Relaxed surfaces of Ce7Y2Pa2Pt2O24 (Imm2)

Miller indices refer to the conventional cell with roughly a = 5.5 Å, b = 16.5 Å, c = 10.9 Å. A slab's termination, or an adsorbate's site, needn't be the most stable one. Unless it was free, the lattice is the bulk crystal's, which may come from another functional.

A (132) slab with NH3 added as an adsorbate (Ce21H3NO72Pa6Pt6Y6), relaxed in r2SCAN with the first 37 atoms held:
115
Lattice="10.2567 0 0 -2.8648 15.1336 0 0 0 23.6444" pbc="T T F"
O 0.387 2.007 6.522
O 7.204 3.137 6.577
Pt 0.244 4.033 6.583
O 3.838 4.749 6.602
O -0.089 6 6.607
O 5.108 14.804 6.569
O 4.303 0.767 6.661
O 6.481 7.191 6.683
O 3.127 8.306 6.681
O -0.724 9.679 6.685
O 5.973 10.984 6.679
O 2.18 12.236 6.689
O -1.419 13.446 6.664
Pa 8.593 1.611 7.332
Ce 2.167 0.375 7.414
Ce 5.157 2.93 7.431
Ce 0.732 7.939 7.443
Ce 0.067 11.743 7.427
Ce 6.637 12.946 7.366
Ce 2.895 14.26 7.408
Y 7.985 5.581 7.501
Pa 4.467 6.808 7.47
Ce 7.382 9.278 7.453
Y 3.678 10.499 7.487
O 9.349 3.742 8.114
O 7.332 15.132 8.094
O 6.535 1.229 8.197
O 2.959 2.463 8.249
Pt 2.582 4.42 8.151
O 5.894 5.062 8.239
O 2.293 6.383 8.228
O 8.772 7.597 8.233
O 1.502 10.051 8.193
O -2.149 11.358 8.248
O 4.404 12.616 8.242
O 0.734 13.87 8.233
O 5.178 8.84 8.26
O 2.259 0.488 9.73
O 8.719 1.739 9.654
O 4.478 6.757 9.749
O 0.742 7.975 9.748
O 6.566 12.944 9.74
O 5.095 2.948 9.782
O 1.503 4.142 9.828
O 8.096 5.469 9.774
O 7.364 9.274 9.784
O 3.696 10.551 9.759
O 0.057 11.746 9.763
O 2.951 14.221 9.757
Pt 6.263 14.916 9.751
Ce 9.528 3.789 10.545
Ce -1.407 7.549 10.546
Ce 5.177 8.809 10.541
Ce 1.497 10.05 10.521
Pa 4.356 12.591 10.498
Ce 0.824 13.852 10.544
Y 6.538 1.295 10.559
Pa 3.017 2.555 10.624
Ce 5.904 5.048 10.556
Y 2.214 6.317 10.576
Ce -2.137 11.334 10.584
Pt 1.108 0.198 11.34
O 4.386 0.9 11.326
O 7.327 3.392 11.345
O 0.027 5.844 11.346
O 5.888 10.975 11.292
O 2.277 12.189 11.303
O 5.083 14.655 11.343
O 0.806 2.168 11.378
O 3.689 4.57 11.379
O 6.67 7.162 11.382
O 2.959 8.386 11.368
O -0.699 9.674 11.362
O -1.357 13.38 11.43
O 4.427 12.644 12.847
O 6.605 1.277 12.87
O 2.968 2.517 12.872
O 9.53 3.769 12.863
O 5.861 5.098 12.911
O 2.223 6.33 12.87
O -1.347 7.553 12.897
O 5.12 8.716 12.93
O 1.492 10.036 12.865
O 0.842 13.887 12.86
Pt 4.808 10.687 12.965
O -2.001 11.385 12.982
O -2.792 15.1 13.011
Ce 7.334 3.335 13.634
Ce 0.042 5.803 13.625
Pa 2.915 8.322 13.635
Y 2.232 12.229 13.616
Ce 4.475 0.832 13.682
Y 0.722 2.165 13.668
Ce 3.675 4.619 13.69
Ce 6.726 7.127 13.668
Ce -0.591 9.639 13.678
Ce 5.191 14.785 13.671
Pa -1.23 13.494 13.804
O 8.734 1.667 14.415
O 5.146 2.955 14.424
O 1.484 4.241 14.411
O 8.086 5.483 14.412
O 3.058 14.373 14.429
O 2.317 0.256 14.545
O 4.248 6.772 14.478
O 0.918 8.001 14.471
O 7.553 9.134 14.547
O 3.573 10.356 14.547
O 0.113 11.922 14.494
Pt 7.13 11.12 14.618
O 6.986 13.145 14.677
H 4.936 10.665 15.808
N 5.869 10.886 16.21
H 5.81 11.744 16.749
H 6.161 10.132 16.821

A (132) slab with NH3 added as an adsorbate (Ce21H3NO72Pa6Pt6Y6), relaxed in r2SCAN with the first 37 atoms held:
115
Lattice="10.2567 0 0 -2.8648 15.1336 0 0 0 23.6444" pbc="T T F"
O 6.973 13.127 6.522
O 2.317 0.278 6.597
O 7.546 9.158 6.633
Pt 7.136 11.122 6.601
O 8.75 1.676 6.729
O 5.172 2.949 6.722
O 1.496 4.25 6.74
O 8.109 5.485 6.739
O 4.293 6.758 6.702
O 0.907 8.009 6.69
O 3.542 10.337 6.677
O 0.094 11.93 6.674
O 3.069 14.372 6.727
Pa -1.213 13.528 7.343
Ce 4.502 0.838 7.455
Y 0.746 2.176 7.471
Ce 7.359 3.329 7.495
Ce 3.696 4.628 7.463
Ce 0.046 5.811 7.514
Ce 6.714 7.124 7.484
Pa 2.929 8.337 7.514
Ce -0.577 9.615 7.478
Y 2.231 12.227 7.523
Ce 5.203 14.774 7.471
O -2.784 15.119 8.128
O 5.895 5.085 8.231
O 5.128 8.719 8.237
Pt 4.814 10.687 8.203
O -2.045 11.391 8.182
O 6.63 1.271 8.268
O 2.992 2.525 8.269
O -0.702 3.773 8.289
O 2.232 6.34 8.268
O -1.363 7.559 8.259
O 1.468 10.048 8.296
O 4.416 12.641 8.319
O 0.843 13.896 8.272
O -1.345 13.376 9.713
Pt 1.12 0.202 9.805
O 4.4 0.899 9.816
O 0.831 2.174 9.775
O 7.339 3.391 9.812
O 3.702 4.579 9.769
O 0.036 5.85 9.808
O 6.667 7.162 9.769
O 2.96 8.396 9.778
O -0.705 9.687 9.787
O 2.272 12.194 9.843
O 5.095 14.647 9.801
O 5.905 10.985 9.87
Pa 3.03 2.561 10.526
Y 6.552 1.303 10.58
Ce 9.532 3.79 10.629
Ce 5.914 5.047 10.594
Y 2.222 6.318 10.574
Ce -1.402 7.548 10.591
Ce 5.184 8.808 10.607
Ce 1.502 10.052 10.624
Ce -2.138 11.338 10.594
Pa 4.363 12.593 10.648
Ce 0.834 13.861 10.597
O 1.529 4.148 11.34
O 2.271 0.493 11.416
O 5.095 2.947 11.367
O 8.1 5.486 11.368
O 4.486 6.766 11.399
O 0.742 7.973 11.396
O 7.373 9.285 11.369
O 3.7 10.56 11.386
O 0.068 11.744 11.399
O 6.581 12.943 11.422
O 2.96 14.22 11.391
Pt 6.272 14.913 11.394
O 8.73 1.729 11.485
O 6.534 1.237 12.939
O 2.96 2.466 12.928
O 5.892 5.069 12.918
O 2.312 6.393 12.933
O 8.774 7.611 12.906
O 5.192 8.85 12.872
O -2.134 11.367 12.902
O 4.418 12.618 12.906
O 0.738 13.876 12.909
O 10.198 0.011 13.048
O 9.316 3.731 13.04
Pt 2.598 4.425 13.023
O 1.525 10.024 12.953
Y 8.012 5.578 13.634
Ce 2.167 0.369 13.741
Ce 5.163 2.911 13.726
Pa 4.489 6.828 13.683
Ce 0.712 7.935 13.696
Ce 7.39 9.292 13.685
Y 3.695 10.503 13.659
Ce 0.086 11.738 13.706
Ce 2.914 14.262 13.729
Pa 8.609 1.642 13.813
Ce 6.644 12.956 13.788
O 2.189 12.23 14.449
O 4.318 0.772 14.502
O 6.489 7.209 14.471
O 3.182 8.303 14.503
O -0.709 9.678 14.464
O 5.983 10.988 14.475
O -1.414 13.46 14.492
O 7.18 3.117 14.607
Pt 0.239 4.022 14.644
O 3.824 4.757 14.617
O -0.102 6.018 14.563
O 5.109 14.814 14.57
O 0.383 1.984 14.69
H 2.437 4.487 15.847
N 1.492 4.306 16.234
H 1.525 3.493 16.84
H 1.199 5.113 16.775
